Relaxed surfaces of Ru4O9 (C2/c)

Miller indices refer to the conventional cell with roughly a = 23.1 Å, b = 4.6 Å, c = 5.4 Å, beta = 106.2°. A slab's termination, or an adsorbate's site, needn't be the most stable one. Unless it was free, the lattice is the bulk crystal's, which may come from another functional.

A (100) slab (18 O and 8 Ru atoms, net moment 0.3 μB), relaxed in r2SCAN:
26
Lattice="4.611 0 0 0 5.3646 0 0 0 25.4842" pbc="T T F"
O 0.217 1.317 7.317
O 2.119 3.063 8.314
O 2.565 0.393 8.371
Ru 1.129 1.529 8.743
Ru 3.36 4.234 9.009
O 4.392 2.596 9.712
O 0.274 5.286 9.674
O 2.024 1.378 10.752
O 2.615 4.065 10.761
Ru 3.482 2.419 11.457
Ru 1.145 5.155 11.466
O 4.317 0.815 12.232
O 0.304 3.493 12.234
O 2.002 4.987 13.25
O 2.6 2.301 13.252
Ru 3.434 0.696 14.027
Ru 1.161 3.325 14.018
O 0.281 1.737 14.733
O 4.301 4.415 14.723
O 2.524 0.519 15.772
O 2.031 3.195 15.81
Ru 3.557 4.246 16.475
Ru 1.177 1.586 16.741
O 4.352 2.723 17.113
O 0.187 0.053 17.17
O 2.088 1.799 18.167

A (100) slab (18 O and 8 Ru atoms), relaxed in r2SCAN with the first 10 atoms held:
26
Lattice="4.611 0 0 0 5.3646 0 0 0 24.2928" pbc="T T F"
O 1.972 1.417 10.76
O 2.639 4.099 10.76
Ru 3.463 2.449 11.466
Ru 1.148 5.131 11.466
O 4.3 0.8 12.218
O 0.311 3.483 12.218
O 2.616 2.315 13.266
O 1.994 4.997 13.266
Ru 3.453 0.667 14.018
Ru 1.158 3.349 14.018
O 0.138 1.322 7.461
O 4.474 4.004 7.459
O 2.523 0.345 8.362
O 2.089 3.027 8.362
Ru 1.144 1.506 8.801
Ru 3.469 4.188 8.8
O 4.334 2.634 9.723
O 0.278 5.316 9.723
O 0.299 1.722 14.74
O 4.312 4.404 14.74
O 2.57 0.49 15.792
O 2.041 3.172 15.792
Ru 1.04 1.499 16.503
Ru 3.571 4.182 16.503
O 4.405 2.68 17.214
O 0.206 5.362 17.215

A (31-1) slab (72 O and 32 Ru atoms, net moment 4.2 μB), relaxed in r2SCAN:
104
Lattice="7.0739 0 0 -0.2028 11.5216 0 0 0 28.6304" pbc="T T F"
O 4.015 8.032 6.883
O 5.085 5.663 7.654
O 6.443 3.087 8.064
O 6.386 7.944 8.213
O 0.769 0.455 8.437
Ru 4.566 7.4 8.385
O 1.618 9.261 8.621
O 0.56 5.495 8.766
O 2.752 6.602 8.782
Ru 0.97 7.522 8.804
Ru 5.845 4.648 8.997
O 1.877 2.788 9.229
Ru 2.299 4.719 9.209
O 4.066 3.815 9.254
Ru 0.105 1.911 9.365
O 4.16 8.975 9.468
O 5.4 1.045 9.595
Ru 3.629 1.924 9.61
O 2.989 11.512 9.605
Ru 1.193 10.676 9.81
Ru 4.762 10.623 9.943
O 6.519 10.076 9.951
O 5.266 6.224 10.113
O 6.544 3.484 10.52
O 0.881 7.5 10.597
O 0.817 0.8 10.892
O 2.119 4.878 11.037
O 1.847 9.726 11.281
O 3.502 2.154 11.441
O 3.295 7.096 11.822
O 4.657 10.921 11.806
Ru 5.038 6.533 12.005
O 5.727 8.286 12.04
Ru 1.536 6.541 12.087
O 4.6 4.538 12.186
O 6.857 5.65 12.253
Ru 6.394 3.733 12.419
Ru 2.856 3.736 12.475
O 5.939 1.805 12.633
O 1.113 2.893 12.648
Ru 0.658 0.961 12.814
Ru 4.207 0.96 12.858
O 2.449 0.155 13.049
O 0.004 10.557 13.022
Ru 1.826 9.693 13.141
O 1.126 7.945 13.238
Ru 5.338 9.653 13.283
O 3.553 9.128 13.388
O 2.206 5.302 13.511
O 3.548 2.535 13.903
O 4.973 6.49 13.896
O 6.196 3.913 14.343
O 4.723 11.326 14.287
O 0.5 1.182 14.728
O 5.947 8.749 14.735
O 1.639 9.937 15.12
O 0.293 6.111 15.243
Ru 5.582 5.585 15.348
O 2.72 7.294 15.392
Ru 2.019 5.546 15.489
O 1.599 3.562 15.582
O 3.841 4.681 15.608
Ru 3.39 2.756 15.817
Ru 6.915 2.757 15.772
O 2.935 0.824 15.982
O 5.183 1.912 15.998
Ru 0.99 11.503 16.155
Ru 4.525 11.506 16.211
O 4.063 9.589 16.377
O 6.319 10.701 16.445
Ru 2.309 8.697 16.543
O 5.192 6.952 16.59
Ru 5.881 8.706 16.625
O 6.262 4.318 16.824
O 0.55 8.143 16.808
O 0.546 1.563 17.189
O 1.999 5.512 17.35
O 1.726 10.361 17.594
O 3.232 2.917 17.738
O 2.965 7.738 18.034
O 4.578 0.233 18.111
O 5.653 9.015 18.518
Ru 6.157 4.615 18.687
O 4.4 5.163 18.68
Ru 2.652 4.563 18.821
Ru 0.42 1.793 19.02
O 5.722 2.672 19.035
O 0.856 3.727 19.025
O 6.76 6.264 19.163
Ru 3.943 1.806 19.265
O 2.171 0.929 19.402
Ru 1.546 10.52 19.421
O 6.853 11.424 19.376
Ru 5.075 10.591 19.634
Ru 2.875 7.717 19.826
O 1.093 8.637 19.848
O 3.285 9.743 19.864
O 2.227 5.978 20.01
O 3.279 3.262 20.194
Ru 6.354 7.839 20.246
O 4.534 7.294 20.418
O 4.679 0.63 20.567
O 5.834 9.576 20.976
O 6.904 7.207 21.748

A (310) slab (54 O and 24 Ru atoms, net moment 0.6 μB), relaxed in r2SCAN:
78
Lattice="5.3646 0 0 -2.2491 13.0481 0 0 0 25.921" pbc="T T F"
O 3.161 0.41 7.122
O 2.292 3.421 7.348
O -1.008 8.096 7.325
O 2.914 5.908 7.985
O 0.159 10.661 8
Ru 3.451 2.262 8.053
O -0.143 1.912 8.163
O 0.298 5.422 8.182
Ru 0.241 12.429 8.433
Ru -0.894 6.702 8.565
O 2.998 10.224 8.707
Ru -0.736 9.257 8.825
Ru 1.846 4.732 8.958
O 2.369 1.264 9.111
O 0.717 7.967 9.247
O 3.487 3.749 9.446
O -1.469 12.617 9.526
O 3.536 7.833 9.79
Ru 0.657 1.516 9.924
O 0.703 3.47 10.105
O 1.224 12.227 10.064
Ru 2.86 11.161 10.333
O 1.802 5.909 10.461
O -0.819 10.195 10.612
Ru 1.858 7.723 10.776
O 4.372 1.654 10.932
O -0.91 5.556 11.125
O 1.801 9.737 11.106
Ru 4.367 3.658 11.196
O 1.663 1.269 11.552
Ru 3.341 0.258 11.796
O 0.275 7.94 11.937
O 2.737 12.241 12.07
O 2.8 3.61 12.166
Ru 0.194 9.921 12.251
O 2.968 7.667 12.445
O 0.065 11.89 12.575
O 0.106 3.373 12.668
Ru -0.785 6.499 12.778
Ru 1.652 2.488 13.143
O 0.76 5.614 13.253
O -1.448 10.145 13.346
O 3.263 1.32 13.476
Ru -1.576 12.114 13.67
O 3.431 5.377 13.755
O 1.245 9.794 13.851
O 0.591 1.047 13.984
Ru 2.89 8.729 14.125
O -0.796 7.718 14.369
Ru 1.864 5.329 14.725
O 1.777 3.431 14.796
O 2.182 12.298 14.815
O 1.859 7.333 14.989
Ru 4.374 1.264 15.145
O -0.564 11.84 15.309
O 4.429 3.078 15.46
Ru 1.122 10.874 15.588
O 0.163 5.517 15.816
O 2.758 9.808 15.857
Ru 0.209 7.471 15.997
O 2.695 1.154 16.131
O 0.087 9.419 16.395
O 2.744 5.238 16.475
O 0.149 1.021 16.674
O 3.862 7.723 16.81
Ru 4.385 4.256 16.963
Ru -0.647 12.778 17.096
O 0.984 11.811 17.214
Ru 1.761 2.285 17.356
Ru -1.624 9.606 17.488
O 0.568 3.565 17.739
O 1.01 7.075 17.758
O 3.317 3.079 17.936
Ru 2.78 6.725 17.868
O -1.541 11.374 17.921
O 1.874 0.891 18.596
O 3.939 5.566 18.573
O 3.07 8.577 18.799
